Relaxed crystal structures

AlNbO4 (C2/m), relaxed in r2SCAN:
{"group": "C2/m", "cell": {"a": 12.135, "b": 3.766, "c": 6.482, "beta": 107.77}, "sites": [["Nb", "4i", 0.1047, 0, 0.7369], ["Al", "4i", 0.2021, 0, 0.3235], ["O", "4i", 0.1408, 0, 0.0265], ["O", "4i", 0.2631, 0, 0.6418], ["O", "4i", 0.0572, 0, 0.3624], ["O", "4i", 0.3576, 0, 0.2964]]}

TiSnO4 (Cmmm), relaxed in r2SCAN:
{"group": "Cmmm", "cell": {"a": 6.619, "b": 6.643, "c": 3.071}, "sites": [["Ti", "2a", 0, 0, 0], ["Sn", "2c", 0.5, 0, 0.5], ["O", "4g", 0.2969, 0, 0], ["O", "4j", 0, 0.1871, 0.5]]}

TiSnO4 (Cmm2), relaxed in r2SCAN:
{"group": "Cmm2", "cell": {"a": 6.605, "b": 6.662, "c": 3.082}, "sites": [["Ti", "2a", 0, 0, 0.033], ["Sn", "2b", 0.5, 0, 0.4909], ["O", "4d", 0.2969, 0, 0.9903], ["O", "4e", 0, 0.188, 0.4893]]}

TiGeO4 (Cmmm), relaxed in r2SCAN:
{"group": "Cmmm", "cell": {"a": 6.42, "b": 6.384, "c": 2.894}, "sites": [["Ti", "2a", 0, 0, 0], ["Ge", "2c", 0.5, 0, 0.5], ["O", "4g", 0.3099, 0, 0], ["O", "4j", 0, 0.2002, 0.5]]}

TiGeO4 (Pmn21), relaxed in r2SCAN:
{"group": "Pmn2_1", "cell": {"a": 2.908, "b": 9.035, "c": 4.506}, "sites": [["Ti", "2a", 0, 0.8688, 0], ["Ge", "2a", 0, 0.3803, 0.0026], ["O", "2a", 0, 0.032, 0.3102], ["O", "2a", 0, 0.7148, 0.6943], ["O", "2a", 0, 0.2301, 0.7104], ["O", "2a", 0, 0.5235, 0.3134]]}

MnTiO4 (Cmmm), relaxed in r2SCAN:
{"group": "Cmmm", "cell": {"a": 6.392, "b": 6.332, "c": 2.91}, "sites": [["Ti", "2a", 0, 0, 0], ["Mn", "2c", 0.5, 0, 0.5], ["O", "4g", 0.3101, 0, 0], ["O", "4j", 0, 0.2005, 0.5]]}

GaTaO4 (Cmmm), relaxed in r2SCAN:
{"group": "Cmmm", "cell": {"a": 6.472, "b": 6.667, "c": 3.025}, "sites": [["Ta", "2a", 0, 0, 0], ["Ga", "2c", 0.5, 0, 0.5], ["O", "4g", 0.3044, 0, 0], ["O", "4j", 0, 0.1939, 0.5]]}

HfTiO4 (P2/c), relaxed in r2SCAN:
{"group": "P2/c", "cell": {"a": 4.768, "b": 5.534, "c": 5.04, "beta": 87.05}, "sites": [["Hf", "2e", 0, 0.1968, 0.25], ["Ti", "2f", 0.5, 0.6752, 0.25], ["O", "4g", 0.2344, 0.1103, 0.9058], ["O", "4g", 0.2772, 0.3995, 0.4462]]}

TiGeO4 (Pmmm), relaxed in r2SCAN:
{"group": "Pmmm", "cell": {"a": 6.392, "b": 6.396, "c": 2.902}, "sites": [["Ti", "1a", 0, 0, 0], ["Ti", "1d", 0.5, 0, 0.5], ["Ge", "1f", 0.5, 0.5, 0], ["Ge", "1g", 0, 0.5, 0.5], ["O", "2i", 0.3046, 0, 0], ["O", "2k", 0.1934, 0.5, 0], ["O", "2n", 0, 0.2009, 0.5], ["O", "2p", 0.5, 0.3107, 0.5]]}

TiGeO4 (P2/c), relaxed in r2SCAN:
{"group": "P2/c", "cell": {"a": 4.444, "b": 5.4, "c": 4.843, "beta": 91.12}, "sites": [["Ge", "2e", 0, 0.1553, 0.25], ["Ti", "2f", 0.5, 0.6646, 0.25], ["O", "4g", 0.2246, 0.1135, 0.9262], ["O", "4g", 0.265, 0.3794, 0.4137]]}

TiGeO4 (P21/c), relaxed in r2SCAN:
{"group": "P2_1/c", "cell": {"a": 5.88, "b": 4.491, "c": 5.347, "beta": 123.05}, "sites": [["Ti", "2a", 0, 0, 0], ["Ge", "2b", 0.5, 0, 0], ["O", "4e", 0.1604, 0.3134, 0.305], ["O", "4e", 0.6467, 0.2976, 0.3038]]}
